Relaxed structures: P4/mmm CoPt(101) on Pm-3m VRh3(111)

2 cells of CoPt(101) on 1 of VRh3(111), with [11-1] along [10-1]; the film is strained by +0.9% and −0.2% in the plane and −0.4% along its normal. The learned potential PET-MAD placed the film on the substrate, for up to three pairs of terminations. DFT then relaxed up to 6 Å on each side of the interface, with the rest of the substrate held and the rest of the film rigid, and the same atoms of each slab alone.

The interface (12 Co, 12 Pt, 18 Rh and 6 V atoms), relaxed in r2SCAN+rVV10:
48
Lattice="5.3306 0 0 -2.6653 4.6164 0 0 0 38.4" pbc="T T F"
Rh 0.001 1.569 7.332
Rh -1.319 3.835 7.329
Rh 1.304 3.842 7.33
V 2.668 1.541 7.488
V -0.008 3.082 9.352
Rh 1.324 0.768 9.487
Rh 4 0.769 9.487
Rh 2.662 3.086 9.487
Rh 2.666 0.004 11.65
V 0.005 0.003 11.708
Rh 1.334 2.305 11.65
Rh 3.993 2.308 11.651
Rh -0.003 1.541 13.814
V 2.665 1.54 13.755
Rh -1.332 3.848 13.813
Rh 1.331 3.85 13.813
Rh 1.328 0.77 15.979
Rh 4.002 0.769 15.982
Rh 2.663 3.083 15.978
V -0.001 3.082 16.066
V 5.296 0.022 18.104
Rh -1.321 2.304 18.138
Rh 1.316 2.321 18.094
Rh 0.012 4.612 18.138
Pt 1.294 0.783 20.293
Co 3.96 0.795 20.284
Co -0.064 3.118 20.291
Pt 2.637 3.11 20.293
Co -1.397 3.888 22.442
Pt -0.069 1.581 22.454
Co 2.59 1.585 22.477
Pt 1.265 3.89 22.454
Pt 2.561 0.062 24.611
Co 5.228 0.062 24.607
Co 1.233 2.371 24.604
Pt 3.895 2.371 24.611
Pt 1.201 0.847 26.769
Co 3.867 0.847 26.769
Co -0.131 3.155 26.769
Pt 2.534 3.155 26.769
Pt -0.163 1.635 28.929
Co 2.502 1.635 28.929
Co -1.496 3.943 28.929
Pt 1.169 3.943 28.929
Pt 2.47 0.115 31.089
Co 5.135 0.115 31.089
Co 1.137 2.423 31.089
Pt 3.802 2.423 31.089

The strained slab of P4/mmm CoPt(101) alone (12 Co and 12 Pt atoms), relaxed in r2SCAN+rVV10:
24
Lattice="5.3306 0 0 -2.6653 4.6164 0 0 0 24" pbc="T T F"
Pt 1.322 0.779 6.601
Pt 2.655 3.087 6.601
Co 3.932 0.823 6.674
Co -0.066 3.131 6.674
Co 2.55 1.596 8.745
Co -1.448 3.904 8.745
Pt -0.095 1.582 8.777
Pt 1.238 3.89 8.777
Pt 2.544 0.07 10.92
Co 5.203 0.07 10.926
Co 1.205 2.378 10.926
Pt 3.877 2.378 10.92
Pt 1.188 0.852 13.08
Co 3.854 0.852 13.08
Co -0.144 3.16 13.08
Pt 2.521 3.16 13.08
Pt -0.176 1.64 15.24
Co 2.489 1.64 15.24
Co -1.509 3.948 15.24
Pt 1.156 3.948 15.24
Pt 2.457 0.12 17.4
Co 5.122 0.12 17.4
Co 1.124 2.428 17.4
Pt 3.789 2.428 17.4
